Relaxed structures: GaAs0.25Sb0.75/Al0.6875Ga0.3125As0.4375Sb0.5625 on InAs0.6875P0.3125(001)

Each layer is strained to the substrate's lattice, and an alloy is one quasirandom cell.

Bulk GaAs0.25Sb0.75, strained in its (001) plane (4 As, 16 Ga and 12 Sb atoms), relaxed in r2SCAN+rVV10:
32
Lattice="8.5178 0 0 0 8.5178 0 0 0 11.9378" pbc="T T T"
Ga 0.089 0.099 0.749
Ga 4.253 4.142 0.695
Ga 0.004 4.155 0.668
Ga 4.163 0.113 0.772
As 2.108 0.063 2.21
Sb 6.402 0.051 2.213
Sb 2.112 4.221 2.215
Sb 6.405 4.206 2.214
Ga 2.121 6.496 3.598
Ga 2.042 2.046 3.725
Ga 6.39 6.392 3.678
Ga 6.489 2.124 3.812
As 0.023 2.111 5.197
Sb 4.247 2.113 5.197
Sb 0.015 6.405 5.195
Sb 4.24 6.407 5.192
Ga 0.017 4.147 6.636
Ga 4.26 0.016 6.743
Ga 0.001 0.109 6.658
Ga 4.246 4.243 6.716
Sb 2.112 0.047 8.233
Sb 6.407 0.047 8.234
Sb 2.114 4.206 8.232
Sb 6.406 4.211 8.233
Ga 2.112 6.385 9.673
Ga 6.405 6.402 9.702
Ga 2.13 2.126 9.855
Ga 6.386 2.111 9.875
As 0.017 2.11 11.219
As 4.24 2.111 11.224
Sb 0.017 6.402 11.223
Sb 4.24 6.401 11.219

Bulk Al0.6875Ga0.3125As0.4375Sb0.5625, strained in its (001) plane (11 Al, 7 As, 5 Ga and 9 Sb atoms), relaxed in r2SCAN+rVV10:
32
Lattice="8.5178 0 0 0 8.5178 0 0 0 11.6876" pbc="T T T"
Al 8.391 4.144 0.739
Al 8.407 0.104 0.765
Al 4.394 4.257 0.844
Al 4.38 0.002 0.871
Sb 2.1 0.033 2.236
Sb 2.099 4.224 2.231
As 6.429 0.027 2.266
As 6.43 4.225 2.259
Ga 6.481 6.382 3.585
Al 6.407 2.128 3.661
Al 1.998 6.398 3.733
Al 2.132 2.116 3.835
As 4.314 2.111 5.073
As 8.48 2.117 5.075
Sb 4.293 6.395 5.095
As 8.458 6.404 5.089
Ga 8.489 4.255 6.396
Ga 8.428 0.011 6.47
Ga 4.279 4.14 6.492
Al 4.381 0.123 6.561
Sb 2.104 0.03 7.984
As 6.431 0.054 7.96
Sb 2.093 4.224 7.979
Sb 6.419 4.231 7.983
Al 6.399 6.512 9.337
Al 6.499 2.031 9.465
Ga 2.126 6.388 9.49
Al 1.989 2.122 9.612
Sb 4.301 2.113 10.974
As 8.443 2.108 10.995
Sb 4.315 6.406 10.97
Sb 8.468 6.399 10.976

A superlattice of the two layers (18 Al, 18 As, 30 Ga and 30 Sb atoms), relaxed in r2SCAN:
96
Lattice="8.5178 0 0 0 8.5178 0 0 0 35.443" pbc="T T T"
Ga 8.494 4.253 0.601
Ga 0.056 0.012 0.681
Ga 4.286 4.139 0.706
Ga 4.191 0.106 0.772
As 2.092 0.039 2.157
Sb 6.416 0.03 2.215
Sb 2.096 4.241 2.162
Sb 6.427 4.225 2.22
Ga 2.12 6.495 3.581
Ga 2.02 2.046 3.669
Ga 6.392 6.39 3.7
Ga 6.519 2.122 3.792
As 0.034 2.108 5.196
Sb 4.245 2.114 5.15
Sb 0.025 6.404 5.199
Sb 4.231 6.406 5.193
Ga 0.024 4.144 6.641
Ga 4.257 0.028 6.727
Ga 0.007 0.109 6.665
Ga 4.243 4.231 6.706
Sb 2.118 0.049 8.238
Sb 6.403 0.049 8.237
Sb 2.118 4.201 8.238
Sb 6.404 4.21 8.236
Ga 2.115 6.384 9.681
Ga 6.403 6.403 9.718
Ga 2.131 2.123 9.866
Ga 6.385 2.111 9.888
As 0.024 2.108 11.237
As 4.231 2.109 11.243
Sb 0.025 6.401 11.242
Sb 4.233 6.4 11.239
Ga 0.014 4.149 12.634
Ga 0.095 0.102 12.72
Ga 4.152 0.113 12.74
Ga 4.238 4.139 12.657
As 2.108 0.064 14.21
Sb 6.396 0.056 14.164
Sb 2.112 4.219 14.212
Sb 6.399 4.199 14.154
Ga 6.391 6.386 15.604
Ga 2.117 6.496 15.612
Ga 2.043 2.047 15.749
Ga 6.467 2.127 15.765
Sb 4.274 2.114 17.23
As 8.492 2.111 17.189
Sb 4.28 6.404 17.166
Sb 8.492 6.401 17.17
Al 8.404 0.11 18.645
Al 8.439 4.142 18.626
Al 4.35 4.271 18.755
Al 4.389 8.505 18.775
Sb 2.097 0.027 20.132
As 6.435 4.227 20.121
As 6.438 0.027 20.164
Sb 2.093 4.23 20.179
Ga 6.488 6.376 21.481
Al 6.408 2.135 21.553
Al 2.131 2.103 21.75
Al 1.994 6.411 21.659
As 4.319 2.109 22.985
As 8.476 2.117 22.987
Sb 4.3 6.397 23.007
As 8.453 6.405 23.009
Ga 8.491 4.253 24.32
Ga 8.423 0.014 24.392
Ga 4.282 4.141 24.409
Al 4.384 0.123 24.48
Sb 2.104 0.031 25.912
As 6.427 0.054 25.888
Sb 2.097 4.223 25.906
Sb 6.419 4.231 25.91
Al 6.397 6.514 27.267
Al 6.498 2.029 27.396
Ga 2.126 6.386 27.426
Al 1.99 2.125 27.547
Sb 4.306 2.113 28.915
As 8.439 2.109 28.933
Sb 4.321 6.407 28.909
Sb 8.461 6.4 28.915
Al 8.409 0.106 30.397
Al 8.374 4.145 30.371
Al 4.38 0.002 30.502
Al 4.414 4.257 30.473
Sb 2.103 4.223 31.822
Sb 2.102 0.034 31.875
As 6.429 0.033 31.901
As 6.429 4.229 31.931
Al 6.401 2.109 33.328
Al 1.998 6.374 33.341
Ga 6.49 6.413 33.258
Al 2.131 2.142 33.449
As 4.28 2.11 34.727
As 8.505 2.117 34.722
Sb 4.266 6.394 34.741
As 8.495 6.403 34.736
